Relaxed structures: Im-3m Na(110) on P-6m2 ZrTe(10-10)

12 cells of Na(110) on 10 of ZrTe(10-10), with [1-11] along [1-213]; the film is strained by −0.3% and −0.9% in the plane and +0.8% along its normal. The learned potential PET-MAD placed the film on the substrate, for up to three pairs of terminations. DFT then relaxed up to 6 Å on each side of the interface, with the rest of the substrate held and the rest of the film rigid, and the same atoms of each slab alone.

The interface (Na48Te40Zr40), relaxed in r2SCAN+rVV10:
128
Lattice="-7.5708 7.747 0 -11.3561 -7.747 0 0 0 35.84" pbc="T T F"
Zr -13.261 -3.872 6.818
Zr -9.476 -3.872 6.818
Zr -5.69 -3.872 6.818
Zr -17.046 0.001 6.818
Zr -13.261 0.001 6.818
Zr -9.476 0.001 6.818
Zr -5.69 0.001 6.818
Zr -1.905 0.001 6.818
Zr -9.476 3.875 6.818
Zr -5.69 3.875 6.818
Te -11.366 -5.81 7.569
Te -15.152 -1.937 7.569
Te -11.366 -1.937 7.569
Te -7.581 -1.937 7.569
Te -3.796 -1.937 7.569
Te -15.152 1.937 7.569
Te -11.366 1.937 7.569
Te -7.581 1.937 7.569
Te -3.796 1.937 7.569
Te -7.581 5.81 7.569
Zr -11.359 -3.875 9.778
Zr -7.574 -3.875 9.778
Zr -15.144 -0.001 9.778
Zr -11.359 -0.001 9.778
Zr -7.574 -0.001 9.778
Zr -3.788 -0.001 9.778
Zr -0.003 -0.001 9.778
Zr -11.359 3.872 9.778
Zr -7.574 3.872 9.778
Zr -3.788 3.872 9.778
Te -9.466 -5.811 10.894
Te -13.252 -1.938 10.894
Te -9.466 -1.938 10.894
Te -5.681 -1.938 10.894
Te -13.252 1.936 10.894
Te -9.466 1.936 10.894
Te -5.681 1.936 10.894
Te -1.895 1.936 10.894
Te -9.466 5.809 10.894
Te -5.681 5.809 10.894
Zr -13.248 -3.872 13.088
Zr -9.466 -3.88 13.084
Zr -17.037 -0.006 13.091
Zr -13.25 -0.006 13.086
Zr -9.463 0 13.079
Zr -5.677 0.004 13.08
Zr -1.894 0.001 13.087
Zr -13.253 3.869 13.079
Zr -9.464 3.877 13.081
Zr -5.677 3.881 13.087
Te -7.572 -1.941 14.136
Te -3.789 -1.939 14.144
Te -11.356 1.936 14.141
Te -7.571 1.949 14.143
Te -11.357 -5.814 14.166
Te -15.142 -1.938 14.181
Te -11.355 -1.941 14.156
Te -15.142 1.925 14.158
Te -3.786 1.949 14.156
Te -7.574 5.81 14.174
Zr -11.353 -3.872 16.301
Zr -7.561 -3.872 16.275
Zr -18.923 0 16.316
Zr -15.141 0.004 16.323
Zr -11.362 0.009 16.28
Zr -7.581 0.005 16.253
Zr -3.784 0.001 16.271
Zr -11.351 3.866 16.277
Zr -7.576 3.863 16.311
Zr -3.791 3.868 16.325
Te -9.448 -1.912 17.542
Te -5.688 -1.923 17.516
Te -9.466 1.915 17.55
Te -5.688 1.893 17.547
Te -9.445 -5.783 17.557
Te -13.234 -1.929 17.599
Te -1.888 1.925 17.563
Te -13.23 1.954 17.555
Te -9.5 5.807 17.571
Te -5.697 5.803 17.619
Na -7.057 -0.249 19.869
Na -8.72 -3.682 20.018
Na -11.185 -0.778 19.953
Na -2.97 0.162 19.962
Na -11.992 4.589 20.027
Na -12.72 -4.066 20.088
Na -15.19 -1.518 20.122
Na -7.838 5.355 20.135
Na -10.396 -6.94 20.21
Na -5.284 3.044 20.327
Na -13.806 1.604 20.524
Na -9.469 2.275 20.579
Na -6.584 -3.228 23.016
Na -9.084 -0.649 23.006
Na -4.996 -0.018 22.991
Na -10.683 -3.866 23.056
Na -13.172 -1.265 23.057
Na -0.964 0.618 23.079
Na -3.338 3.245 23.138
Na -10.032 5.147 23.051
Na -5.915 5.813 23.087
Na -15.841 1.282 23.172
Na -11.635 1.939 23.215
Na -7.406 2.59 23.201
Na -10.198 -6.778 26.017
Na -12.722 -4.196 26.017
Na -8.621 -3.55 26.017
Na -4.52 -2.905 26.017
Na -15.245 -1.613 26.017
Na -11.145 -0.968 26.017
Na -7.044 -0.322 26.017
Na -2.943 0.323 26.017
Na -13.668 1.614 26.017
Na -9.567 2.26 26.017
Na -5.466 2.906 26.017
Na -7.99 5.488 26.017
Na -10.671 -3.869 28.997
Na -6.57 -3.223 28.997
Na -13.195 -1.287 28.997
Na -9.094 -0.641 28.997
Na -4.993 0.005 28.997
Na -0.892 0.65 28.997
Na -15.718 1.296 28.997
Na -11.617 1.941 28.997
Na -7.517 2.587 28.997
Na -3.416 3.232 28.997
Na -10.04 5.169 28.997
Na -5.939 5.815 28.997

The strained slab of Im-3m Na(110) alone (Na48), relaxed in r2SCAN+rVV10:
48
Lattice="-7.5708 7.747 0 -11.3561 -7.747 0 0 0 22.4" pbc="T T F"
Na -10.203 -6.77 6.73
Na -12.727 -4.188 6.73
Na -8.626 -3.542 6.73
Na -4.525 -2.897 6.73
Na -15.25 -1.605 6.73
Na -11.149 -0.96 6.73
Na -7.049 -0.314 6.73
Na -2.948 0.331 6.73
Na -13.673 1.623 6.73
Na -9.572 2.268 6.73
Na -5.471 2.914 6.73
Na -7.995 5.496 6.73
Na -10.676 -3.865 9.712
Na -6.575 -3.219 9.712
Na -13.2 -1.283 9.712
Na -9.099 -0.637 9.712
Na -4.998 0.009 9.712
Na -0.897 0.654 9.712
Na -15.723 1.3 9.712
Na -11.623 1.945 9.712
Na -7.522 2.591 9.712
Na -3.421 3.236 9.712
Na -10.045 5.173 9.712
Na -5.945 5.819 9.712
Na -10.202 -6.775 12.691
Na -12.726 -4.193 12.691
Na -8.625 -3.547 12.691
Na -4.524 -2.902 12.691
Na -15.249 -1.611 12.691
Na -11.148 -0.965 12.691
Na -7.048 -0.32 12.691
Na -2.947 0.326 12.691
Na -13.672 1.617 12.691
Na -9.571 2.263 12.691
Na -5.47 2.908 12.691
Na -7.994 5.491 12.691
Na -10.675 -3.866 15.67
Na -6.574 -3.221 15.67
Na -13.199 -1.284 15.67
Na -9.098 -0.638 15.67
Na -4.997 0.007 15.67
Na -0.896 0.653 15.67
Na -15.722 1.298 15.67
Na -11.621 1.944 15.67
Na -7.521 2.59 15.67
Na -3.42 3.235 15.67
Na -10.044 5.172 15.67
Na -5.943 5.817 15.67
